Relaxed surfaces of SrTe (Fm-3m)

Miller indices refer to the conventional cell with roughly a = 6.7 Å. A slab's termination, or an adsorbate's site, needn't be the most stable one. Unless it was free, the lattice is the bulk crystal's, which may come from another functional.

A (100) slab (5 Sr and 5 Te atoms), relaxed in r2SCAN:
10
Lattice="4.7419 0 0 0 4.7419 0 0 0 28.812" pbc="T T F"
Te 0 0 7.647
Sr 2.371 2.371 7.799
Sr 0 0 11.027
Te 2.371 2.371 11.072
Te 0 0 14.406
Sr 2.371 2.371 14.406
Te 2.371 2.371 17.74
Sr 0 0 17.785
Sr 2.371 2.371 21.013
Te 0 0 21.165
